Relaxed point defects in SnGe3O8 (Immm)

Each is one defect in a periodic cell, named by the atoms that it adds and removes. Nearby atoms may have rearranged, and its site needn't be the most stable one. Unless it was free, the lattice is the bulk crystal's, which may come from another functional.

Al in place of one Sn atom (AlGe24O64Sn7, charge -1), loosely relaxed in HSE06:
96
Lattice="5.9144 6.3218 -6.4235 5.9144 6.3218 6.4235 5.9144 -6.3218 -6.4235" pbc="T T T"
Ge 10.395 -0.002 -9.697
O 10.452 1.905 -9.638
O 13.212 1.905 -9.639
O 8.886 -0.001 -8.434
O 8.864 3.181 -7.618
O 11.832 3.172 -7.644
O 14.799 3.182 -7.618
Ge 7.393 -3.218 -6.426
O 7.492 -1.273 -6.425
O 10.261 -1.268 -6.426
Sn 5.919 -0.001 -6.426
Ge 8.866 -0.002 -6.426
O 7.493 1.27 -6.425
O 10.26 1.266 -6.426
Ge 7.392 3.215 -6.425
Ge 10.334 3.176 -6.426
Ge 13.33 3.176 -6.426
O 7.377 5.1 -6.425
O 10.235 5.069 -6.427
O 13.429 5.069 -6.425
O 16.287 5.099 -6.426
O 5.917 -3.133 -5.198
O 5.917 3.13 -5.198
O 8.865 3.181 -5.233
O 11.832 3.172 -5.207
O 14.799 3.181 -5.233
O 5.918 6.32 -4.487
O 5.917 -0.002 -4.404
O 8.886 -0.001 -4.418
O 8.864 6.321 -4.444
O 11.832 6.32 -4.408
O 14.8 6.321 -4.443
Ge 7.355 6.321 -3.273
Sn 2.96 -3.162 -3.214
Ge 5.918 -3.156 -3.224
O 4.529 -1.896 -3.206
O 7.306 -1.896 -3.207
Ge 4.444 -0.001 -3.215
Ge 7.391 -0.001 -3.216
Ge 10.396 -0.001 -3.155
O 4.529 1.894 -3.207
O 7.306 1.893 -3.207
O 10.452 1.905 -3.212
O 13.212 1.905 -3.213
Sn 2.959 3.16 -3.214
Ge 5.918 3.153 -3.222
Sn 8.875 3.16 -3.214
Ge 11.833 3.167 -3.206
O 4.537 4.414 -3.214
O 7.298 4.414 -3.215
O 10.443 4.425 -3.221
O 13.22 4.426 -3.221
Ge 10.358 6.32 -3.214
Ge 13.306 6.32 -3.213
O 10.443 8.215 -3.221
O 13.22 8.215 -3.222
Ge 11.832 9.475 -3.205
O 2.949 -0.001 -1.985
O 5.917 -0.001 -2.02
O 8.886 -0.001 -1.985
O 5.917 6.32 -2.043
O 8.864 6.321 -2.011
O 11.832 6.321 -2.025
O 2.951 3.138 -1.195
O 5.917 3.147 -1.221
O 8.884 3.138 -1.195
O 11.832 3.189 -1.23
O 11.832 9.452 -1.23
Al 0.003 -0.002 -0.001
Ge 2.877 -0.001 -0.002
Sn 5.917 -0.002 -0.002
Ge 8.959 -0.001 -0.002
O 1.462 1.22 -0.002
O 10.373 1.22 -0.002
O 4.321 1.251 -0.003
O 7.514 1.25 -0.002
Ge 4.419 3.144 -0.001
Ge 7.416 3.144 -0.002
Ge 10.357 3.104 -0.003
O 7.489 5.052 -0.002
O 10.257 5.05 -0.003
Sn 5.919 6.321 -0.002
Ge 8.882 6.32 -0.001
O 7.489 7.589 -0.002
O 10.257 7.591 -0.003
Ge 10.357 9.536 -0.002
O 2.95 3.138 1.191
O 5.917 3.147 1.216
O 8.885 3.138 1.19
O 5.918 6.321 2.038
O 8.864 6.321 2.006
Sn 2.96 3.16 3.21
O 4.537 4.414 3.211
O 7.298 4.414 3.21
Ge 7.354 6.32 3.269
O 5.917 6.321 4.483

Al in place of one Sn atom (AlGe24O64Sn7, atomic moments summing to 0.8 μB), loosely relaxed in HSE06:
96
Lattice="5.9144 6.3218 -6.4235 5.9144 6.3218 6.4235 5.9144 -6.3218 -6.4235" pbc="T T T"
O 10.464 1.879 -9.671
O 13.201 1.878 -9.672
Ge 10.308 -0.001 -9.592
O 8.854 -0.001 -8.4
O 11.833 3.162 -7.656
O 8.866 3.179 -7.624
O 14.799 3.179 -7.624
Ge 7.393 -3.21 -6.427
O 7.489 -1.272 -6.413
O 10.26 -1.265 -6.434
Sn 5.916 -0.001 -6.416
Ge 8.863 -0.001 -6.387
O 7.489 1.27 -6.413
O 10.26 1.264 -6.434
Ge 7.394 3.208 -6.427
Ge 10.333 3.176 -6.427
Ge 13.331 3.176 -6.427
O 7.363 5.109 -6.415
O 10.234 5.07 -6.423
O 13.43 5.07 -6.422
O 16.301 5.108 -6.415
Ge 8.796 6.32 -6.421
Ge 14.868 6.321 -6.421
O 5.917 -3.138 -5.195
O 5.918 3.135 -5.195
O 8.863 3.185 -5.235
O 11.833 3.173 -5.213
O 14.801 3.185 -5.236
O 5.918 6.321 -4.517
O 5.918 -0.001 -4.392
O 8.879 -0.001 -4.415
O 8.866 6.321 -4.424
O 11.832 6.321 -4.409
O 14.799 6.321 -4.424
Ge 5.918 -3.143 -3.22
O 4.524 -1.906 -3.203
O 7.312 -1.905 -3.204
Ge 4.446 -0.001 -3.204
Ge 7.388 -0.001 -3.204
Ge 10.386 -0.001 -3.179
O 4.524 1.903 -3.204
O 7.311 1.903 -3.204
O 10.449 1.904 -3.22
O 13.215 1.904 -3.221
Ge 5.918 3.141 -3.22
Sn 8.879 3.164 -3.22
Ge 11.832 3.162 -3.21
Sn 14.786 3.164 -3.22
O 4.549 4.442 -3.247
O 7.286 4.441 -3.248
O 10.446 4.427 -3.219
O 13.218 4.427 -3.22
Ge 7.442 6.32 -3.168
Ge 10.375 6.321 -3.213
Ge 13.289 6.321 -3.213
O 10.446 8.214 -3.219
O 13.218 8.215 -3.22
Ge 11.832 9.48 -3.209
O 5.918 6.321 -2.058
O 2.943 -0.001 -1.985
O 5.917 -0.001 -2.014
O 8.891 -0.001 -1.985
O 8.895 6.321 -1.976
O 11.832 6.321 -2.018
O 2.951 3.14 -1.2
O 8.884 3.141 -1.201
O 5.918 3.157 -1.232
O 11.832 3.184 -1.228
O 11.833 9.457 -1.228
Sn 5.918 -0.001 -0.001
O 1.449 1.211 0.009
O 7.516 1.25 0.001
O 10.387 1.211 0.008
O 4.319 1.25 0
Ge 4.419 3.144 -0.004
Ge 7.417 3.144 -0.004
Ge 10.356 3.112 -0.004
O 10.26 5.049 0.009
O 7.49 5.057 -0.009
Sn 5.917 6.321 0.008
Ge 8.889 6.321 0.036
O 7.49 7.585 -0.009
O 10.26 7.593 0.01
Ge 10.356 9.53 -0.003
O 2.948 3.135 1.188
O 5.918 3.147 1.21
O 8.887 3.135 1.188
O 5.918 6.321 2.028
O 8.871 6.321 2.009
Sn 2.965 3.156 3.204
Sn 8.87 3.156 3.204
O 4.535 4.416 3.204
O 7.3 4.416 3.203
Ge 7.363 6.321 3.245
O 5.918 6.321 4.443
Al 5.917 6.321 6.276

Al in place of one Sn atom (AlGe24O64Sn7, charge +1), loosely relaxed in HSE06:
96
Lattice="5.9144 6.3218 -6.4235 5.9144 6.3218 6.4235 5.9144 -6.3218 -6.4235" pbc="T T T"
O 10.452 1.862 -9.688
O 13.252 1.922 -9.581
Ge 11.841 3.171 -9.61
Ge 10.196 0.016 -9.482
O 11.827 0.005 -8.624
O 8.791 0.007 -8.345
O 8.881 3.126 -7.637
O 11.837 3.143 -7.648
O 14.8 3.188 -7.598
O 10.237 -1.275 -6.477
O 10.274 1.239 -6.458
O 7.392 5.042 -6.527
O 10.279 5.021 -6.451
Ge 7.357 -3.046 -6.355
O 7.469 -1.22 -6.387
O 7.479 1.274 -6.384
Ge 10.345 3.14 -6.436
Ge 7.398 3.172 -6.445
Ge 13.332 3.164 -6.414
O 13.429 5.071 -6.409
O 16.266 5.077 -6.384
Ge 8.851 6.177 -6.41
Sn 11.838 6.324 -6.418
Ge 8.86 0.022 -6.337
O 8.839 -3.167 -5.212
O 5.903 -3.114 -5.163
O 5.908 3.138 -5.194
O 8.876 3.177 -5.247
O 11.834 3.153 -5.212
O 14.782 3.161 -5.213
O 6.49 6.763 -4.972
O 5.9 0.016 -4.382
O 8.878 0.008 -4.417
O 8.952 6.262 -4.443
O 11.828 6.311 -4.408
O 14.786 6.328 -4.387
O 4.513 4.475 -3.253
O 7.28 4.475 -3.302
Ge 7.486 6.369 -3.263
Sn 8.884 -3.122 -3.182
O 4.525 -1.905 -3.177
O 7.301 -1.877 -3.198
Ge 4.438 0.006 -3.189
Ge 7.372 0.019 -3.19
Ge 10.384 0.015 -3.197
O 4.516 1.921 -3.189
O 7.302 1.923 -3.207
O 10.439 1.906 -3.217
O 13.204 1.892 -3.223
Ge 11.83 3.147 -3.221
Ge 5.909 3.174 -3.232
Sn 8.869 3.19 -3.227
Sn 14.769 3.158 -3.197
O 10.464 4.415 -3.189
O 13.208 4.424 -3.187
Ge 10.391 6.319 -3.199
Ge 13.253 6.323 -3.209
O 10.435 8.223 -3.225
O 13.213 8.215 -3.224
Ge 11.827 9.469 -3.206
O 2.917 0.023 -1.955
O 5.905 0.019 -2.002
O 8.884 -0.007 -1.996
O 11.837 0.01 -1.995
O 8.889 6.315 -2.008
O 11.825 6.335 -1.999
O 2.869 3.063 -1.153
O 8.872 3.139 -1.21
O 11.855 3.135 -1.181
O 5.891 3.159 -1.237
O 11.816 9.441 -1.224
Ge 8.939 0 -0.007
O 4.286 1.213 0.012
O 7.508 1.249 0.003
O 10.36 1.184 -0.03
Ge 4.392 3.112 0.005
Ge 7.403 3.133 -0.018
Ge 10.341 3.079 -0.007
O 7.479 5.042 -0.037
O 10.254 5.044 -0.001
Sn 5.917 6.288 -0.036
Ge 8.875 6.301 0.014
Sn 11.799 6.353 0.024
O 7.478 7.559 -0.034
O 10.228 7.589 0.015
Ge 10.341 9.508 0.02
O 1.365 1.085 0.367
O 5.897 3.137 1.197
O 8.877 3.132 1.179
O 5.908 6.316 1.999
O 8.864 6.308 2.019
Sn 8.872 3.158 3.191
O 4.547 4.433 3.208
O 7.294 4.411 3.2
Ge 7.357 6.31 3.216
Al 5.844 6.176 6.201
